Relaxed point defects in MgCd3Te4 (Amm2)

Each is one defect in a periodic cell, named by the atoms that it adds and removes. Nearby atoms may have rearranged, and its site needn't be the most stable one. Unless it was free, the lattice is the bulk crystal's, which may come from another functional.

One interstitial Ag atom (AgCd18Mg6Te24), relaxed in r2SCAN+rVV10 with the lattice free:
49
Lattice="-9.2603 0 0 0 0.004 -13.0198 13.8905 -13.8092 19.5339" pbc="T T T"
Te -6.896 -0.012 -11.429
Cd -6.896 -2.289 -9.752
Cd -2.266 -2.166 -9.704
Te -4.584 -2.32 -8.12
Te 0.051 -2.32 -8.12
Cd -9.217 0.003 -6.507
Cd -4.576 0.003 -6.507
Te 2.364 -4.52 -5.033
Te -2.266 -4.654 -4.882
Te -6.896 -0.028 -4.899
Te -2.266 -0.019 -4.883
Cd -2.266 -2.334 -3.26
Cd -2.266 -6.92 -3.154
Cd -6.896 -2.322 -3.242
Te 0.202 -6.941 -1.651
Te 4.526 -6.941 -1.651
Te -4.578 -2.299 -1.617
Te 0.046 -2.299 -1.617
Ag -2.266 -6.87 -0.144
Cd -4.607 -4.604 0.007
Cd 0.074 -4.604 0.007
Mg -9.206 -0.027 0.016
Mg -4.587 -0.027 0.016
Te 6.994 -9.257 1.615
Te 2.364 -9.226 1.61
Te 2.364 -4.62 1.656
Te -2.266 -4.539 1.672
Cd -2.266 -6.913 3.269
Cd 2.364 -6.939 3.277
Te 4.673 -11.563 4.904
Te 9.316 -11.563 4.904
Te 0.042 -6.897 4.894
Te 4.686 -6.897 4.894
Cd 4.722 -9.229 6.493
Cd 9.266 -9.229 6.493
Mg -4.537 -4.609 6.501
Mg 0.004 -4.609 6.501
Te 2.364 -9.268 8.045
Te 11.624 -13.776 8.085
Te 6.994 -9.199 8.172
Cd 2.364 -6.876 9.5
Cd 2.364 -11.497 9.782
Cd 6.994 -11.53 9.771
Te 4.68 -11.488 11.407
Te 9.308 -11.488 11.407
Mg 0.069 -9.221 13.032
Mg 4.659 -9.221 13.032
Cd 6.994 -11.6 16.333
Cd 2.364 -11.525 16.288

One interstitial H atom (Cd24HMg8Te32, net moment 1 μB), relaxed in r2SCAN+rVV10 with the lattice free:
65
Lattice="-9.1975 -9.1765 -0.0122 -9.2101 9.1891 0.01 -0.0203 27.5328 -12.9634" pbc="T T T"
Mg -9.233 27.516 -12.961
Mg -9.229 18.215 -12.887
H -8.651 16.779 -11.563
Te -11.576 18.385 -11.387
Te -16.124 22.948 -11.365
Te -11.524 22.96 -11.357
Te -6.923 22.96 -11.364
Te -2.309 22.959 -11.361
Te -11.527 27.538 -11.378
Te -6.941 27.534 -11.378
Te -6.845 18.416 -11.344
Cd -11.513 16.095 -9.749
Cd -6.933 16.055 -9.735
Cd -16.135 20.645 -9.734
Cd -2.317 20.649 -9.745
Cd -11.547 20.663 -9.727
Cd -6.926 20.72 -9.667
Cd -11.533 25.256 -9.713
Cd -6.92 25.254 -9.714
Te -9.223 11.501 -8.105
Te -13.813 16.026 -8.095
Te -9.226 16.037 -8.089
Te -4.627 16.021 -8.09
Te -13.842 20.682 -8.088
Te -9.247 20.679 -8.082
Te -4.602 20.679 -8.081
Te -9.227 25.218 -8.084
Cd -9.217 9.176 -6.508
Mg -13.802 13.764 -6.463
Mg -9.223 13.763 -6.472
Mg -4.638 13.752 -6.467
Mg -0.024 13.761 -6.474
Cd -4.627 18.346 -6.494
Cd -13.822 18.352 -6.501
Cd -9.223 18.353 -6.483
Te -11.527 4.573 -4.922
Te -6.91 4.57 -4.928
Te -16.12 9.178 -4.869
Te -11.521 9.185 -4.881
Te -6.914 9.183 -4.881
Te -2.317 9.168 -4.868
Te -11.509 13.751 -4.877
Te -6.933 13.751 -4.883
Cd -6.919 2.298 -3.251
Cd -11.544 6.867 -3.28
Cd -6.91 6.863 -3.283
Cd -11.509 2.297 -3.249
Cd -16.128 6.868 -3.247
Cd -2.309 6.859 -3.245
Cd -11.49 11.464 -3.209
Cd -6.944 11.466 -3.215
Te -9.226 6.892 -1.677
Te -9.213 -2.293 -1.612
Te -13.815 2.274 -1.618
Te -9.213 2.261 -1.607
Te -4.612 2.265 -1.622
Te -13.823 6.914 -1.614
Te -4.622 6.898 -1.622
Te -9.213 11.363 -1.541
Cd -9.208 -4.636 -0.034
Mg -13.773 -0.009 -0.029
Mg -4.635 -0.003 -0.006
Cd -13.8 4.593 -0.01
Cd -9.203 4.613 -0.03
Cd -4.604 4.578 -0.013

One interstitial Ni atom (Cd24Mg8NiTe32), relaxed in r2SCAN+rVV10 with the lattice free:
65
Lattice="-9.2316 -9.1567 0.0286 -9.2316 9.1567 0.0286 -27.6545 0 -12.9066" pbc="T T T"
Mg -36.891 0.021 -12.853
Mg -32.248 -0.01 -12.865
Mg -27.66 -0.022 -12.882
Mg -41.479 0.008 -12.836
Te -29.88 -4.579 -11.406
Te -39.183 0.039 -11.254
Te -34.569 0.003 -11.313
Te -29.951 -0.04 -11.282
Te -25.338 -0.004 -11.341
Te -34.518 4.578 -11.33
Te -29.952 4.578 -11.308
Te -34.587 -4.579 -11.24
Cd -25.307 -2.303 -9.706
Cd -34.538 2.302 -9.677
Cd -29.97 2.279 -9.672
Cd -25.383 2.256 -9.657
Cd -29.97 6.877 -9.672
Cd -30.045 -6.826 -9.634
Cd -34.614 -2.257 -9.628
Cd -30.045 -2.331 -9.634
Ni -28.728 -4.579 -9.165
Te -27.612 -6.703 -8.075
Te -27.612 -2.455 -8.075
Te -32.325 -2.299 -7.991
Te -23.029 -2.332 -8.05
Te -32.26 2.331 -8.021
Te -27.68 2.294 -8.024
Te -23.094 2.298 -8.02
Te -27.68 6.862 -8.024
Cd -27.751 -0.071 -6.478
Cd -18.519 0.07 -6.507
Cd -23.099 -9.131 -6.436
Mg -23.067 -4.579 -6.405
Cd -23.099 -0.027 -6.436
Mg -27.663 4.578 -6.406
Mg -23.037 4.578 -6.425
Mg -18.44 4.578 -6.341
Te -20.741 -4.579 -4.865
Te -16.118 -4.579 -4.88
Te -25.424 -0.043 -4.85
Te -16.192 0.042 -4.879
Te -11.548 -0.013 -4.859
Te -20.78 0.012 -4.831
Te -20.759 4.578 -4.816
Te -16.111 4.578 -4.82
Cd -16.133 -6.89 -3.256
Cd -16.133 -2.267 -3.256
Cd -20.749 -2.3 -3.201
Cd -11.522 -2.292 -3.194
Cd -20.753 2.291 -3.165
Cd -16.134 2.288 -3.173
Cd -11.517 2.299 -3.23
Cd -16.134 6.868 -3.173
Te -13.841 -6.926 -1.593
Te -18.425 -2.24 -1.603
Te -13.841 -2.232 -1.593
Te -9.213 -2.248 -1.571
Te -9.194 2.239 -1.632
Te -13.811 2.262 -1.568
Te -13.811 6.893 -1.568
Te -18.445 2.247 -1.542
Cd -9.137 4.578 -0.07
Cd -13.81 -4.579 -0.034
Cd -9.219 -4.579 0.012
Cd -4.668 -4.579 0.015

One interstitial B atom (BCd24Mg8Te32, net moment 1 μB), relaxed in r2SCAN+rVV10 with the lattice free:
65
Lattice="-9.2903 -9.2723 0.0074 -9.1923 9.1742 -0.0435 -0.1725 -27.6337 -12.9059" pbc="T T T"
Cd -9.407 -22.792 -12.816
Te -11.687 -27.812 -11.39
Te -7.071 -27.672 -11.365
Te -16.503 -23.091 -11.369
B -11.07 -22.461 -11.367
Te -11.624 -18.364 -11.45
Te -7.031 -18.444 -11.381
Te -2.514 -23.057 -11.324
Te -7.002 -23.026 -11.331
Te -12.73 -23.673 -11.036
Cd -11.334 -20.718 -9.911
Cd -7.026 -25.357 -9.752
Cd -16.157 -20.789 -9.73
Cd -2.363 -20.79 -9.685
Cd -6.956 -20.735 -9.689
Cd -11.633 -16.158 -9.704
Cd -7.007 -16.143 -9.745
Cd -11.727 -25.85 -9.408
Te -13.774 -20.834 -8.224
Te -9.338 -25.339 -8.076
Te -13.952 -16.163 -8.1
Te -9.315 -16.106 -8.093
Te -9.227 -11.575 -8.138
Te -4.667 -20.772 -8.035
Te -9.239 -20.737 -8.022
Te -4.805 -16.22 -7.939
Cd -13.905 -18.554 -6.588
Mg -9.357 -23.04 -6.459
Cd -9.323 -18.403 -6.454
Mg -13.909 -13.888 -6.487
Mg -9.277 -13.826 -6.482
Mg -4.654 -13.79 -6.538
Cd -9.281 -9.251 -6.545
Cd -13.981 -9.355 -6.372
Te -6.941 -9.267 -4.985
Te -11.568 -4.633 -4.956
Te -11.593 -13.872 -4.919
Te -6.956 -13.847 -4.933
Te -11.579 -9.265 -4.897
Te -2.359 -9.17 -4.876
Te -6.941 -4.605 -4.943
Te -16.278 -9.254 -4.782
Cd -6.99 -6.963 -3.387
Cd -11.531 -11.582 -3.272
Cd -6.917 -11.538 -3.313
Cd -11.582 -6.934 -3.303
Cd -11.532 -2.32 -3.323
Cd -6.943 -2.337 -3.251
Cd -16.256 -6.892 -3.209
Cd -2.26 -6.866 -3.227
Te -9.21 -11.448 -1.689
Te -13.886 -7.005 -1.666
Te -4.687 -7.044 -1.749
Te -9.257 -6.926 -1.695
Te -13.836 -2.325 -1.678
Te -4.589 -2.274 -1.658
Te -9.258 -2.263 -1.64
Te -9.236 2.418 -1.531
Cd -5.092 -4.677 -0.348
Mg -9.242 -9.188 -0.059
Cd -13.881 -4.663 -0.102
Cd -9.403 -4.611 -0.088
Mg -13.853 -0.06 -0.036
Mg -9.198 0.045 -0.049
Mg -4.592 0.011 -0.019

One interstitial P atom (Cd24Mg8PTe32, net moment 1 μB), relaxed in r2SCAN+rVV10 with the lattice free:
65
Lattice="-9.1563 -9.2505 -0.0461 -9.1563 9.2505 0.0461 0 27.6861 -12.9291" pbc="T T T"
P -2.288 26.612 -11.895
Te -11.444 19.772 -11.596
Te -6.968 18.409 -11.43
Te -11.444 27.71 -11.397
Te -6.764 27.66 -11.383
Te -2.288 22.93 -11.326
Te -16.021 23.048 -11.338
Te -6.867 23.048 -11.338
Te -11.444 23.255 -11.242
Cd -11.444 16.075 -9.772
Cd -6.879 16.124 -9.759
Cd -16.015 20.707 -9.772
Cd -6.873 20.707 -9.772
Cd -2.288 20.659 -9.695
Cd -6.853 25.374 -9.713
Cd -11.444 25.555 -9.62
Cd -11.444 21.211 -9.191
Te -9.137 11.505 -8.122
Te -13.715 16.116 -8.099
Te -9.173 16.116 -8.099
Te -4.604 16.139 -8.068
Te -4.595 20.756 -8.076
Te -9.127 25.39 -8.022
Te -13.864 20.831 -7.913
Te -9.024 20.831 -7.913
Mg -9.108 4.641 -6.454
Cd -9.145 9.203 -6.488
Mg -13.703 13.805 -6.523
Mg -9.185 13.805 -6.523
Mg -4.623 13.892 -6.407
Cd -13.725 18.409 -6.445
Cd -9.163 18.409 -6.445
Cd -4.587 18.453 -6.441
Te -11.444 4.565 -4.935
Te -6.798 4.586 -4.932
Te -11.444 13.826 -4.887
Te -6.934 13.837 -4.886
Te -16.034 9.193 -4.847
Te -11.444 9.203 -4.85
Te -6.854 9.193 -4.847
Te -2.288 9.194 -4.846
Cd -11.444 2.27 -3.267
Cd -6.871 2.283 -3.301
Cd -16.106 6.855 -3.267
Cd -11.444 6.855 -3.261
Cd -6.782 6.855 -3.267
Cd -6.86 11.534 -3.255
Cd -2.288 6.86 -3.249
Cd -11.444 11.533 -3.223
Te -13.784 6.826 -1.683
Te -9.103 6.826 -1.683
Te -9.181 -2.351 -1.605
Te -13.744 2.226 -1.63
Te -9.144 2.226 -1.63
Te -4.598 2.233 -1.637
Te -4.55 6.9 -1.559
Te -9.134 11.484 -1.591
Mg -4.48 -0.153 -0.122
Mg -9.251 9.097 -0.076
Cd -9.188 -4.709 -0.023
Mg -13.784 -0.051 -0.008
Mg -9.104 -0.051 -0.008
Cd -13.715 4.546 -0.009
Cd -9.172 4.546 -0.009
Cd -4.544 4.542 0.023

One interstitial C atom (CCd24Mg8Te32, net moment 2 μB), relaxed in r2SCAN+rVV10 with the lattice free:
65
Lattice="-9.1461 -9.2068 0.0002 -9.1461 9.2068 0.0002 27.4386 0 -13.1094" pbc="T T T"
Mg 18.359 -0.008 -13.108
C 25.155 -0.008 -12.722
Te 11.258 -0.008 -11.637
Te 16.007 -0.008 -11.572
Te 20.757 -0.008 -11.638
Te 11.434 -4.612 -11.494
Te 16.007 -4.585 -11.539
Te 11.434 4.595 -11.494
Te 16.007 4.568 -11.539
Te 6.855 -0.008 -10.682
Cd 11.456 -6.971 -9.929
Cd 11.413 -2.253 -9.929
Cd 16.007 -2.276 -9.894
Cd 11.413 2.236 -9.929
Cd 16.007 2.259 -9.894
Cd 11.456 6.955 -9.929
Cd 6.861 -2.66 -9.585
Cd 6.861 2.644 -9.585
Te 9.163 -6.912 -8.254
Te 13.705 -2.311 -8.254
Te 13.705 2.295 -8.254
Te 9.164 6.896 -8.254
Te 4.49 -2.389 -8.118
Te 9.233 -2.389 -8.119
Te 4.49 2.373 -8.118
Te 9.233 2.372 -8.119
Mg 4.537 -4.69 -6.559
Mg 0.038 -4.534 -6.559
Cd -0.014 -0.008 -6.615
Cd 4.581 -0.008 -6.588
Cd 9.14 -0.008 -6.587
Cd 13.736 -0.008 -6.616
Mg 0.038 4.517 -6.559
Mg 4.537 4.673 -6.559
Te -2.285 -4.622 -5.022
Te -6.85 -0.008 -4.958
Te 2.28 -0.008 -4.958
Te -2.285 4.605 -5.022
Te 2.288 -4.612 -4.949
Te -2.285 -0.008 -4.945
Te 6.861 -0.008 -4.94
Te 2.288 4.595 -4.949
Cd -2.285 -6.89 -3.324
Cd -2.285 -2.351 -3.339
Cd -6.903 -2.31 -3.322
Cd 2.333 -2.31 -3.323
Cd -6.903 2.293 -3.322
Cd -2.285 2.334 -3.339
Cd 2.333 2.294 -3.323
Cd -2.285 6.873 -3.324
Te -4.592 -2.338 -1.723
Te 0.022 -2.338 -1.723
Te -4.592 2.321 -1.723
Te 0.022 2.321 -1.723
Te -4.555 -6.955 -1.642
Te -9.162 -2.268 -1.641
Te -9.162 2.252 -1.641
Te -4.555 6.938 -1.642
Mg -4.329 -0.008 -0.219
Mg -0.24 -0.008 -0.22
Cd -9.115 -4.614 -0.069
Cd -4.602 -4.609 -0.069
Cd -9.115 4.598 -0.069
Cd -4.602 4.593 -0.069
Mg -13.783 -0.008 0.001

One interstitial Zn atom (Cd24Mg8Te32Zn), relaxed in r2SCAN+rVV10 with the lattice free:
65
Lattice="-9.2007 -9.2233 0 -9.2007 9.2233 0 27.6022 0 -13.0135" pbc="T T T"
Te 16.111 -0.058 -11.512
Te 11.511 0 -11.458
Te 20.712 0 -11.458
Te 6.911 0.057 -11.512
Te 11.502 -4.612 -11.393
Te 16.111 -4.612 -11.429
Te 11.52 4.611 -11.393
Te 16.111 4.611 -11.42
Cd 11.541 -6.945 -9.79
Cd 11.541 -2.279 -9.79
Cd 16.111 -2.315 -9.794
Cd 6.911 -2.172 -9.83
Cd 16.111 2.171 -9.83
Cd 6.911 2.314 -9.794
Cd 11.481 2.278 -9.79
Cd 11.481 6.944 -9.79
Zn 6.911 -4.612 -8.283
Te 9.24 -6.958 -8.157
Te 4.581 -2.267 -8.157
Te 9.24 -2.267 -8.157
Te 13.782 2.266 -8.157
Te 13.827 -2.344 -8.141
Te 4.627 2.343 -8.141
Te 9.195 2.343 -8.141
Te 9.195 6.879 -8.141
Mg 4.718 -4.612 -6.543
Mg 9.104 -4.612 -6.543
Cd 0.019 -0.034 -6.523
Cd 4.602 0.033 -6.523
Cd 9.219 0.033 -6.523
Cd 13.803 -0.034 -6.523
Mg 4.603 4.611 -6.519
Mg 9.218 4.611 -6.519
Te 2.356 -4.612 -4.993
Te 2.264 4.611 -4.993
Te -2.29 -4.612 -4.945
Te -6.89 0 -4.884
Te -2.29 0.011 -4.891
Te 2.31 0 -4.884
Te 6.911 -0.012 -4.891
Te -2.29 4.611 -4.782
Cd -2.29 -6.907 -3.292
Cd -6.897 -2.346 -3.305
Cd -2.29 -2.317 -3.292
Cd 2.317 -2.346 -3.305
Cd -6.883 2.345 -3.305
Cd 2.303 2.345 -3.305
Cd -2.29 2.287 -3.2
Cd -2.29 6.935 -3.2
Te -4.596 -6.93 -1.655
Te -4.596 -2.295 -1.655
Te 0.016 -2.295 -1.655
Te -9.185 2.294 -1.655
Te -9.16 -2.279 -1.615
Te -4.621 2.278 -1.615
Te 0.041 2.278 -1.615
Te -4.621 6.944 -1.615
Cd -9.173 -4.612 -0.026
Cd -4.602 -4.612 -0.046
Mg -13.817 0.017 -0.044
Mg -9.165 0.017 -0.044
Mg -4.616 -0.018 -0.044
Mg 0.036 -0.018 -0.044
Cd -9.179 4.611 -0.046
Cd -4.608 4.611 -0.026

One interstitial F atom (Cd24FMg8Te32), relaxed in r2SCAN+rVV10 with the lattice free:
65
Lattice="-9.1186 -9.2208 0 -9.1186 9.2208 0 27.3557 -0.0001 -13.0271" pbc="T T T"
Cd 13.657 -4.603 -13
Cd 18.26 -4.603 -13
Mg 13.601 -0.032 -12.97
Mg 18.316 -0.032 -12.97
Cd 13.657 4.539 -13
Cd 18.26 4.539 -13
Te 11.163 -0.032 -11.612
Te 20.755 -0.032 -11.612
Te 15.959 -4.642 -11.354
Te 15.959 -0.032 -11.444
Te 15.959 4.578 -11.354
Te 11.399 -4.642 -11.325
Te 11.399 4.578 -11.325
Te 6.84 -0.032 -11.042
Cd 11.437 -7.076 -9.859
Cd 11.362 -2.209 -9.859
Cd 11.362 2.145 -9.859
Cd 11.437 7.012 -9.859
Cd 15.959 -2.303 -9.77
Cd 15.959 2.239 -9.77
Cd 6.84 -2.417 -9.612
Cd 6.84 2.353 -9.612
Te 9.156 -6.959 -8.156
Te 13.643 -2.326 -8.156
Te 13.643 2.262 -8.156
Te 9.156 6.895 -8.156
Te 4.499 -2.386 -8.055
Te 9.181 -2.386 -8.055
Te 4.499 2.322 -8.055
Te 9.181 2.322 -8.055
Mg 4.537 -4.698 -6.51
Mg 0.024 -4.586 -6.51
Cd -0.023 -0.032 -6.515
Cd 4.554 -0.032 -6.509
Cd 9.127 -0.032 -6.509
Mg 0.024 4.522 -6.51
Mg 4.537 4.634 -6.51
Cd 4.585 9.189 -6.515
Te -2.278 -4.623 -4.946
Te 2.281 -4.642 -4.899
Te 6.84 -0.032 -4.861
Te -2.278 4.559 -4.946
Te 2.281 4.578 -4.899
Te -6.824 -0.032 -4.849
Te -2.278 -0.032 -4.833
Te 2.267 -0.032 -4.849
Cd -2.278 -6.903 -3.284
Cd -2.278 6.839 -3.284
Cd -6.878 -2.359 -3.247
Cd -2.278 -2.366 -3.201
Cd 2.321 -2.359 -3.247
Cd -6.878 2.295 -3.247
Cd -2.278 2.302 -3.201
Cd 2.321 2.295 -3.247
Te -4.53 -6.993 -1.583
Te -4.604 -2.413 -1.612
Te 0.047 -2.413 -1.612
Te -9.145 -2.292 -1.583
Te -9.145 2.228 -1.583
Te -4.604 2.349 -1.612
Te 0.047 2.349 -1.612
Te -4.53 6.929 -1.583
F -2.278 -0.032 -1.195
Mg -3.967 -0.032 -0.259
Mg -0.589 -0.032 -0.259

One interstitial Al atom (AlCd24Mg8Te32), relaxed in r2SCAN+rVV10 with the lattice free:
65
Lattice="-9.1942 -9.2731 -0.1378 -9.1941 9.2732 0.1379 0.0001 27.6259 -12.6654" pbc="T T T"
Cd -4.588 22.945 -12.663
Mg -18.353 27.619 -12.647
Mg -4.628 27.619 -12.647
Cd -9.198 32.218 -12.525
Te -11.49 26.494 -11.996
Te -11.49 18.302 -11.233
Te -6.83 18.463 -11.204
Te -11.49 22.718 -11.197
Te -16.062 23.107 -11.09
Te -6.918 23.107 -11.09
Te -6.956 27.736 -11.067
Te -2.296 23.025 -10.891
Cd -11.49 28.272 -10.025
Cd -6.881 16.142 -9.572
Cd -11.49 20.496 -9.475
Cd -16.114 20.771 -9.515
Cd -6.867 20.771 -9.515
Cd -11.49 24.953 -9.517
Cd -11.49 16.127 -9.45
Cd -6.906 25.415 -9.434
Al -2.296 21.182 -8.97
Te -4.529 16.236 -7.988
Te -13.83 16.229 -7.876
Te -9.15 16.229 -7.876
Te -13.797 20.834 -7.871
Te -9.183 20.834 -7.871
Te -9.257 25.509 -7.851
Te -9.168 11.794 -7.835
Te -4.618 21.068 -7.697
Cd -13.737 9.283 -6.442
Cd -9.243 9.283 -6.442
Cd -4.611 9.266 -6.363
Mg -4.529 13.889 -6.429
Mg -9.258 23.162 -6.291
Mg -13.844 14.042 -6.168
Mg -9.136 14.042 -6.168
Cd -9.176 18.54 -6.225
Te -11.49 4.641 -4.891
Te -7.028 4.573 -4.905
Te -16.03 9.258 -4.786
Te -6.951 9.258 -4.786
Te -6.758 13.846 -4.767
Te -11.49 9.262 -4.749
Te -2.296 9.273 -4.743
Te -11.49 13.902 -4.696
Cd -11.49 2.322 -3.259
Cd -15.875 6.864 -3.28
Cd -7.106 6.864 -3.28
Cd -6.929 2.275 -3.236
Cd -11.49 6.908 -3.166
Cd -2.296 6.919 -3.154
Cd -6.857 11.548 -3.098
Cd -11.49 11.565 -3.083
Te -9.028 -2.423 -1.877
Te -4.758 6.85 -1.739
Te -13.759 2.307 -1.555
Te -9.221 2.307 -1.555
Te -4.621 2.263 -1.605
Te -9.165 11.536 -1.468
Te -13.736 6.95 -1.443
Te -9.245 6.95 -1.444
Mg -13.94 -0.15 -0.254
Mg -9.041 -0.15 -0.254
Cd -9.171 -4.66 -0.151
Cd -4.615 4.613 -0.013

One interstitial S atom (Cd24Mg8STe32), relaxed in r2SCAN+rVV10 with the lattice free:
65
Lattice="-9.1544 -9.1385 -0.0194 -9.2554 9.2396 -0.0011 -0.166 27.5542 -13.0569" pbc="T T T"
S -2.695 26.821 -12.71
Te -7.04 18.35 -11.608
Te -7.05 22.968 -11.461
Te -16.286 23.054 -11.466
Te -11.677 23.137 -11.506
Te -7.027 27.579 -11.502
Te -11.651 27.653 -11.502
Te -2.452 23.085 -11.435
Te -10.975 18.588 -10.635
Cd -6.993 16.146 -9.852
Cd -7.077 20.599 -9.896
Cd -16.291 20.738 -9.861
Cd -2.47 20.73 -9.879
Cd -7.052 25.279 -9.846
Cd -11.656 25.406 -9.8
Cd -11.782 21.101 -9.633
Cd -11.516 16.008 -9.514
Te -9.336 11.503 -8.224
Te -4.706 16.076 -8.172
Te -4.77 20.686 -8.231
Te -9.329 20.756 -8.157
Te -9.344 25.281 -8.18
Te -13.955 16.102 -8.139
Te -14.073 20.809 -8.097
Te -9.146 15.998 -8.008
Mg -9.236 4.648 -6.552
Cd -9.278 9.213 -6.567
Mg -13.903 13.784 -6.583
Cd -13.921 18.44 -6.551
Cd -9.314 18.42 -6.552
Cd -4.706 18.403 -6.566
Mg -9.277 13.682 -6.496
Mg -4.74 13.842 -6.491
Te -11.55 4.626 -5.001
Te -6.932 4.589 -5.006
Te -11.611 13.802 -4.98
Te -11.575 9.228 -4.926
Te -6.974 9.227 -4.926
Te -2.364 9.183 -4.927
Te -16.169 9.29 -4.945
Te -7.019 13.706 -4.908
Cd -16.276 6.924 -3.416
Cd -6.885 6.876 -3.372
Cd -6.973 2.349 -3.295
Cd -11.542 2.357 -3.311
Cd -11.545 6.9 -3.301
Cd -2.343 6.853 -3.318
Cd -11.584 11.533 -3.284
Cd -6.968 11.463 -3.182
Te -13.96 6.917 -1.827
Te -9.178 6.882 -1.764
Te -9.225 -2.239 -1.658
Te -4.661 2.361 -1.682
Te -4.633 6.951 -1.675
Te -9.255 2.306 -1.638
Te -13.798 2.359 -1.61
Te -9.313 11.47 -1.602
Mg -4.729 -0.002 -0.247
Cd -9.169 -4.569 -0.053
Cd -13.838 4.738 -0.051
Cd -9.257 4.654 -0.053
Mg -9.409 9.116 -0.089
Mg -9.183 0.031 -0.021
Mg -13.777 0.059 -0.033
Cd -4.689 4.655 -0.042
